Relaxed structures from a DFT study of interstitial H near the interface of Al2O3 on GaN(0001)

They can include metastable forms and reference structures, such as a clean host or a free molecule. Learned potentials proposed many of the starting structures, and made any amorphous part.

A periodic cell (Al52Ga75H5N75O79, charge -1), relaxed in HSE06:
286
Lattice="11.4785 0 0 -0.4415 11.47 0 -0.3313 -0.3754 23.6772" pbc="T T T"
N 7.852 5.498 0.047
N 0.789 10.089 0.041
N 8.732 2.459 0.121
N 2.519 4.008 0.068
N 10.946 4.785 0.125
N 6.53 0.174 0.241
N 0.327 1.69 0.198
N 4.74 6.269 0.179
N 6.954 8.558 0.16
N 3.898 9.367 0.189
N 1.675 7.065 0.26
N 10.033 7.836 0.298
N 9.146 10.897 0.279
Ga 5.149 1.486 0.676
Ga 2.151 2.199 0.699
Ga 7.343 3.74 0.681
Ga 2.538 10.629 0.745
Ga 10.467 3.011 0.778
Ga 4.302 4.469 0.751
Ga 1.218 5.242 0.799
Ga 9.568 6.005 0.804
Ga 6.548 6.753 0.779
Ga 3.472 7.577 0.824
Ga 0.332 8.359 0.837
Ga 5.658 9.83 0.835
Ga 10.958 11.338 0.8
Ga 8.29 0.733 0.858
Ga 8.675 9.091 0.887
N 5.172 1.444 2.666
N 2.1 2.203 2.671
N 10.487 2.974 2.727
N 7.382 3.731 2.679
N 4.294 4.492 2.713
N 1.215 5.264 2.742
N 6.519 6.789 2.737
N 2.529 10.623 2.71
N 10.94 11.374 2.741
N 8.274 0.694 2.783
N 9.598 6.017 2.754
N 3.425 7.565 2.759
N 0.34 8.332 2.77
N 8.709 9.094 2.809
N 5.635 9.857 2.769
Ga 3.42 0.937 3.347
Ga 5.626 3.217 3.339
Ga 6.493 0.188 3.377
Ga 0.34 1.698 3.361
Ga 8.71 2.487 3.381
Ga 2.536 3.977 3.364
Ga 10.928 4.752 3.39
Ga 7.826 5.499 3.37
Ga 4.75 6.274 3.364
Ga 1.66 7.045 3.397
Ga 10.043 7.804 3.395
Ga 6.943 8.57 3.414
Ga 3.856 9.358 3.381
Ga 0.783 10.113 3.405
Ga 9.165 10.886 3.406
N 6.498 0.184 5.324
N 3.41 0.933 5.303
N 0.326 1.69 5.314
N 8.716 2.471 5.335
N 5.625 3.224 5.295
N 2.523 3.98 5.317
N 10.922 4.748 5.338
N 7.828 5.513 5.319
N 4.743 6.289 5.312
N 1.648 7.041 5.339
N 10.043 7.805 5.342
N 3.851 9.354 5.328
N 0.767 10.102 5.345
N 9.163 10.88 5.349
N 6.947 8.587 5.353
Ga 4.299 4.498 5.935
Ga 11.371 -0.089 5.994
Ga 8.267 0.68 5.977
Ga 5.169 1.453 5.965
Ga 2.085 2.195 5.972
Ga 10.488 2.962 5.981
Ga 7.38 3.737 5.975
Ga 1.206 5.259 5.988
Ga 9.59 6.02 5.976
Ga 6.511 6.793 5.966
Ga 3.416 7.562 5.962
Ga 0.327 8.316 5.993
Ga 8.726 9.089 5.984
Ga 5.617 9.872 5.973
Ga 2.527 10.625 5.98
N -0.1 -0.107 7.943
N 8.267 0.667 7.925
N 5.154 1.462 7.91
N 2.072 2.184 7.921
N 10.491 2.948 7.934
N 7.377 3.738 7.924
N 4.291 4.512 7.867
N 1.193 5.257 7.944
N 9.582 6.015 7.92
N 6.521 6.812 7.904
N 3.408 7.568 7.904
N 0.325 8.306 7.942
N 8.741 9.087 7.928
N 5.611 9.889 7.916
N 2.511 10.62 7.922
Ga 2.548 3.972 8.532
Ga 4.748 6.292 8.517
Ga 6.952 8.616 8.534
Ga 6.484 0.212 8.583
Ga 3.404 0.922 8.581
Ga 0.318 1.661 8.615
Ga 8.71 2.454 8.553
Ga 5.591 3.249 8.564
Ga 10.887 4.744 8.583
Ga 7.818 5.526 8.583
Ga 1.658 7.046 8.584
Ga 10.042 7.783 8.591
Ga 3.844 9.356 8.551
Ga 0.768 10.076 8.617
Ga 9.17 10.875 8.588
N 4.775 6.334 10.42
N 6.449 0.278 10.533
N 3.378 0.908 10.533
N 8.711 2.457 10.481
N 5.561 3.293 10.493
N 2.56 3.938 10.451
N 10.858 4.739 10.541
N 7.794 5.529 10.544
N 10.042 7.75 10.539
N 6.963 8.679 10.458
N 3.833 9.375 10.479
N 9.194 10.881 10.529
N 0.3 1.616 10.601
N 1.676 7.021 10.557
N 0.778 10.01 10.579
Ga 1.237 5.194 11.029
Ga 2.082 2.199 11.121
Ga 10.451 2.93 11.136
Ga 7.346 3.717 11.083
Ga 6.489 6.869 11.105
Ga 3.474 7.578 11.11
Ga 8.748 9.107 11.103
Ga 5.601 9.937 11.085
Ga 8.257 0.678 11.19
Ga 5.088 1.559 11.196
Ga 0.317 8.22 11.249
Ga 2.52 10.595 11.209
Ga 4.286 4.64 11.251
Ga 9.526 6.011 11.275
Ga -0.533 11.259 11.303
H 3.11 5.429 12.375
H 8.344 0.575 12.724
O 0.885 4.958 12.824
O 6.613 7.46 12.84
O 7.375 3.209 12.874
O 3.951 7.636 12.884
O 9.089 8.976 12.931
O 5.328 10.074 12.897
O 4.658 2.049 13.002
O 1.86 2.394 12.961
O 5.236 4.873 12.976
O 10.424 2.922 13.093
O 9.039 6.147 13.142
O 0.213 7.828 13.144
O -0.246 10.706 13.108
O 2.546 10.81 13.088
Al 0.575 3.458 13.745
Al 4.058 6.058 13.747
Al 8.156 7.692 13.678
Al 5.7 3.345 13.773
Al 5.303 8.441 13.814
Al 8.781 2.874 13.909
Al 0.834 6.339 13.905
Al 4.138 10.942 13.984
Al 10.582 9.193 14.077
Al 3.04 2.34 14.318
Al 1.142 11.075 14.321
O 2.439 6.205 14.683
O 8.708 1.323 14.795
O -0.28 5.327 14.914
Al 9.374 5.754 14.908
O 6.967 8.639 14.87
O 5.596 0.52 14.993
O 4.161 3.63 14.955
O 5.035 6.88 15.049
O 4.294 9.483 15.004
O 3.16 0.701 15.149
O 9.606 7.648 15.116
O 0.492 0.729 15.237
O 8.977 4.051 15.165
O 0.699 9.54 15.228
O 9.461 10.263 15.242
O 6.699 2.982 15.259
O 1.465 3.08 15.264
Al 10.213 0.511 15.403
Al 7.075 1.186 15.607
O 7.546 5.973 15.704
Al 7.971 9.653 15.941
Al 6.458 7.323 16.096
Al 7.478 4.251 16.289
Al 2.528 6.547 16.4
Al 4.553 0.868 16.489
Al 0.725 2.05 16.601
O 7.27 11.1 16.571
Al 4.329 3.987 16.679
Al -0.083 5.233 16.678
Al 4.117 9.207 16.679
O 10.403 1.588 16.796
O 0.81 6.743 16.825
O 2.685 8.237 16.83
Al 0.953 8.858 16.857
O 9.771 5.876 17.024
Al 9.561 7.642 17.025
O 7.947 8.322 17.116
O 6.183 1.452 17.221
O 3.841 2.384 17.262
O 5.909 4.53 17.359
O 3.2 5.235 17.379
O 5.348 8.075 17.364
O 0.192 3.7 17.486
O 10.73 8.893 17.451
O 4.021 10.793 17.485
O 8.526 3.853 17.773
Al 9.539 2.467 18.012
Al 7.156 0.357 18.083
O 1.557 1.425 18.124
O 1.534 9.795 18.445
O 8.526 1.175 18.731
Al 9.065 5.386 18.723
Al 3.288 2.313 18.939
O 9.671 7.235 19.076
Al 5.072 7.687 19.065
Al 10.284 9.324 19.12
Al 1.556 -0.049 19.154
Al 5.881 4.634 19.176
O 5.931 10.799 19.275
O -0.617 11.049 19.279
Al 0.336 3.508 19.352
O 2.167 3.688 19.384
Al 2.922 5.342 19.356
O 4.64 6.016 19.401
O 3.753 8.826 19.445
O 8.705 10.141 19.411
Al 4.112 10.663 19.375
O 10.579 2.239 19.453
O 10.71 4.979 19.468
O 1.647 6.651 19.456
O 3.398 0.597 19.601
Al 9.889 0.53 19.683
O 4.816 3.266 19.674
O 7.522 5.199 19.713
Al 1.94 8.456 19.651
Al -0.217 6.688 19.856
Al 7.131 9.679 19.875
O 6.49 8.099 19.956
O 0.106 8.52 20.108
O 1.584 -0.297 21.122
O 0.535 3.633 21.303
O 3.041 5.157 21.304
O 3.98 10.629 21.337
O 9.335 0.654 21.412
O 6.733 2.1 21.355
Al 5.233 2.946 21.547
O 5.793 4.778 21.548
O 2.04 8.644 21.475
O 3.406 2.284 21.559
O 8.958 3.862 21.59
O 10.777 6.323 21.587
O 7.243 9.758 21.646
Al 3.155 0.457 21.67
Al 7.588 5.13 21.655
O 8.008 6.919 21.74
Al 2.238 3.651 21.843
O 4.825 7.642 21.755
O 10.025 9.269 21.764
Al 0.478 9.59 21.767
Al 8.342 2.145 21.916
Al 10.606 4.519 21.916
Al 6.624 8.072 21.9
Al 4.47 5.899 21.997
Al 3.661 9.007 22.009
Al 9.614 7.533 22.15
Al 8.765 10.489 22.134
H 6.234 -0.236 22.9
H -0.03 1.297 22.857
H 1.342 6.718 22.919
N 3.082 0.513 23.652
N 5.252 2.866 23.658

A periodic cell (Al52Ga75H5N75O79, charge -1), relaxed in HSE06:
286
Lattice="11.4785 0 0 -0.4415 11.47 0 -0.3313 -0.3754 23.6772" pbc="T T T"
N 7.878 5.506 0.037
N 0.811 10.099 0.044
N 8.754 2.464 0.11
N 2.537 4.014 0.084
N 10.969 4.792 0.111
N 6.981 8.562 0.145
N 6.552 0.181 0.231
N 0.351 1.696 0.193
N 4.763 6.273 0.16
N 1.696 7.07 0.246
N 3.921 9.372 0.173
N 10.064 7.837 0.275
N 9.17 10.899 0.279
Ga 5.174 1.495 0.672
Ga 2.173 2.202 0.699
Ga 7.368 3.748 0.665
Ga 4.325 4.478 0.743
Ga 2.563 10.635 0.733
Ga 8.313 0.738 0.843
Ga 10.488 3.017 0.759
Ga 1.234 5.251 0.792
Ga 9.592 6.012 0.785
Ga 6.569 6.758 0.758
Ga 3.495 7.582 0.801
Ga 0.356 8.367 0.823
Ga 5.681 9.834 0.812
Ga 10.981 11.345 0.793
Ga 8.703 9.089 0.867
N 5.191 1.449 2.664
N 2.117 2.207 2.672
N 10.507 2.978 2.714
N 7.402 3.735 2.671
N 4.311 4.496 2.709
N 1.232 5.269 2.736
N 9.617 6.021 2.741
N 6.535 6.793 2.721
N 3.442 7.569 2.743
N 2.547 10.628 2.702
N 10.959 11.381 2.737
N 8.292 0.698 2.772
N 0.358 8.337 2.76
N 8.729 9.096 2.795
N 5.653 9.861 2.752
Ga 3.437 0.941 3.337
Ga 5.645 3.222 3.326
Ga 7.844 5.505 3.348
Ga 4.766 6.279 3.346
Ga 6.511 0.19 3.36
Ga 0.357 1.704 3.353
Ga 8.73 2.491 3.363
Ga 2.553 3.982 3.352
Ga 10.944 4.755 3.375
Ga 1.677 7.05 3.381
Ga 10.062 7.808 3.378
Ga 6.96 8.574 3.391
Ga 3.874 9.363 3.36
Ga 0.801 10.118 3.392
Ga 9.182 10.889 3.388
N 6.512 0.183 5.311
N 3.421 0.937 5.297
N 0.343 1.694 5.312
N 8.736 2.472 5.321
N 5.639 3.224 5.289
N 2.536 3.982 5.312
N 10.937 4.749 5.328
N 7.842 5.518 5.301
N 4.754 6.291 5.3
N 1.659 7.042 5.328
N 10.055 7.808 5.328
N 6.957 8.59 5.334
N 3.861 9.359 5.311
N 0.78 10.108 5.336
N 9.178 10.883 5.336
Ga 5.181 1.448 5.947
Ga 7.4 3.74 5.946
Ga 4.31 4.5 5.917
Ga 6.523 6.797 5.94
Ga 3.427 7.569 5.938
Ga 11.384 -0.084 5.983
Ga 8.28 0.683 5.956
Ga 2.1 2.199 5.971
Ga 10.504 2.964 5.973
Ga 1.218 5.259 5.974
Ga 9.604 6.022 5.953
Ga 0.338 8.321 5.972
Ga 8.734 9.093 5.96
Ga 5.626 9.872 5.953
Ga 2.54 10.63 5.968
N -0.092 -0.099 7.936
N 8.274 0.67 7.908
N 5.161 1.448 7.895
N 2.087 2.192 7.932
N 10.508 2.951 7.933
N 7.4 3.739 7.894
N 4.301 4.508 7.859
N 1.202 5.253 7.939
N 9.591 6.013 7.899
N 6.524 6.814 7.883
N 3.413 7.574 7.882
N 0.33 8.309 7.921
N 8.738 9.09 7.905
N 5.609 9.884 7.899
N 2.52 10.627 7.914
Ga 8.725 2.453 8.533
Ga 5.621 3.231 8.502
Ga 2.557 3.976 8.531
Ga 4.749 6.3 8.478
Ga 6.95 8.618 8.511
Ga 3.843 9.36 8.543
Ga 6.494 0.199 8.563
Ga 3.411 0.923 8.592
Ga 0.335 1.664 8.622
Ga 10.891 4.75 8.574
Ga 7.825 5.53 8.55
Ga 1.664 7.049 8.552
Ga 10.04 7.786 8.556
Ga 0.777 10.08 8.599
Ga 9.174 10.875 8.564
N 5.616 3.251 10.428
N 4.749 6.319 10.395
N 6.939 8.671 10.438
N 6.463 0.248 10.512
N 8.728 2.457 10.467
N 2.583 3.971 10.483
N 7.785 5.54 10.508
N 1.677 7.017 10.517
N 10.024 7.753 10.493
N 3.816 9.367 10.479
N 9.182 10.876 10.504
N 3.385 0.911 10.553
N 0.325 1.624 10.615
N 10.857 4.749 10.55
N 0.78 10.009 10.553
Ga 7.379 3.723 11.042
Ga 1.21 5.215 11.001
Ga 10.466 2.93 11.134
Ga 4.357 4.557 11.062
Ga 6.469 6.873 11.063
Ga 3.455 7.576 11.088
Ga 8.728 9.097 11.067
Ga 5.584 9.925 11.095
Ga 8.263 0.672 11.163
Ga 5.128 1.525 11.185
Ga 2.104 2.209 11.187
Ga 0.302 8.215 11.192
Ga 2.503 10.596 11.236
Ga 9.507 6.034 11.272
Ga -0.545 11.246 11.277
H 8.32 0.644 12.703
O 1.143 5.019 12.833
O 6.478 7.4 12.821
O 7.33 3.367 12.864
O 4.776 4.795 12.889
O 3.792 7.474 12.897
O 8.968 8.895 12.886
O 5.197 10.017 12.888
O 4.778 1.977 12.961
O 1.869 2.488 13.012
O 0.112 7.717 13.014
O -0.355 10.618 13.037
O 10.418 3.009 13.066
O 8.953 6.108 13.115
O 2.454 10.796 13.13
Al 5.627 3.343 13.741
Al 8.027 7.63 13.658
Al 0.547 3.577 13.778
Al 5.18 8.41 13.822
Al 8.751 2.907 13.872
Al 3.984 6.035 13.944
Al 0.826 6.379 13.913
Al 10.453 9.063 14.017
Al 4.065 10.99 14.036
Al 1 10.863 14.3
Al 2.928 2.41 14.458
O 8.718 1.345 14.745
O -0.29 5.232 14.808
O 2.378 6.217 14.8
Al 9.317 5.749 14.898
O 6.908 8.623 14.854
O 5.7 0.39 15.013
O 4.123 3.712 14.977
O 0.498 9.275 15.025
O 4.163 9.444 14.997
O 0.466 0.665 15.147
O 3.345 0.838 15.13
O 5.035 6.873 15.057
O 9.601 7.602 15.064
O 6.664 2.979 15.215
O 8.98 4.025 15.168
O 9.389 10.209 15.156
Al 10.172 0.438 15.348
O 1.38 3.068 15.336
Al 7.111 1.172 15.594
O 7.486 5.94 15.606
Al 7.935 9.626 15.931
Al 6.462 7.32 16.111
Al 7.474 4.224 16.282
H 1.738 10.743 16.301
Al 4.621 0.869 16.486
Al 0.676 1.894 16.606
Al -0.209 5.002 16.607
Al 2.355 6.504 16.558
O 7.34 11.106 16.594
Al 4.362 4.008 16.718
Al 3.998 9.188 16.69
O 10.39 1.357 16.831
Al 1.032 9.369 16.773
O 9.699 5.827 16.906
O 2.518 8.228 16.89
Al 9.664 7.63 17.013
O 0.734 6.328 17.052
O 7.983 8.259 17.063
O 6.236 1.47 17.203
O 3.888 2.396 17.268
O 5.302 8.072 17.342
O 5.948 4.543 17.369
O 3.27 5.255 17.428
O 10.829 8.947 17.409
O -0.066 3.482 17.475
O 4.067 10.79 17.494
O 8.541 3.802 17.75
Al 9.653 2.461 17.984
Al 7.2 0.381 18.091
O 1.573 1.429 18.135
O 1.611 9.879 18.606
Al 9.081 5.356 18.664
O 8.553 1.208 18.753
Al 3.296 2.329 18.922
O 9.728 7.194 18.942
Al 5.093 7.695 19.059
Al 10.354 9.361 19.077
Al 1.589 0.001 19.235
Al 5.91 4.647 19.192
O 2.15 3.699 19.328
O 5.958 10.822 19.279
O -0.583 11.066 19.317
Al 0.337 3.472 19.367
O 10.727 4.947 19.423
Al 2.955 5.336 19.367
O 4.681 6.028 19.441
O 8.743 10.124 19.381
Al 4.118 10.671 19.365
O 10.606 2.201 19.508
O 1.713 6.655 19.501
O 3.788 8.824 19.467
O 3.43 0.642 19.631
Al 9.897 0.525 19.686
O 4.816 3.293 19.674
O 7.561 5.198 19.695
Al 1.957 8.458 19.65
Al -0.168 6.663 19.759
O 6.523 8.109 19.933
Al 7.16 9.694 19.859
O 0.105 8.493 20.084
O 1.595 -0.242 21.176
O 0.564 3.637 21.306
O 3.075 5.134 21.305
O 3.998 10.644 21.337
O 9.338 0.643 21.417
O 6.743 2.106 21.355
Al 5.247 2.959 21.54
O 5.833 4.782 21.537
O 10.79 6.314 21.523
O 2.045 8.669 21.478
O 3.43 2.306 21.583
O 8.981 3.86 21.584
Al 7.627 5.136 21.633
O 7.275 9.757 21.634
Al 3.189 0.479 21.679
O 8.044 6.926 21.72
O 4.856 7.652 21.752
O 10.06 9.278 21.77
Al 0.495 9.612 21.762
Al 8.358 2.143 21.896
Al 2.257 3.655 21.869
Al 10.628 4.527 21.895
Al 6.654 8.076 21.878
Al 4.504 5.905 21.967
Al 3.679 9.014 21.984
Al 9.659 7.533 22.118
Al 8.791 10.485 22.134
H 6.251 -0.222 22.889
H 0.003 1.296 22.851
H 1.357 6.723 22.905
N 3.111 0.524 23.662
N 5.276 2.876 23.66
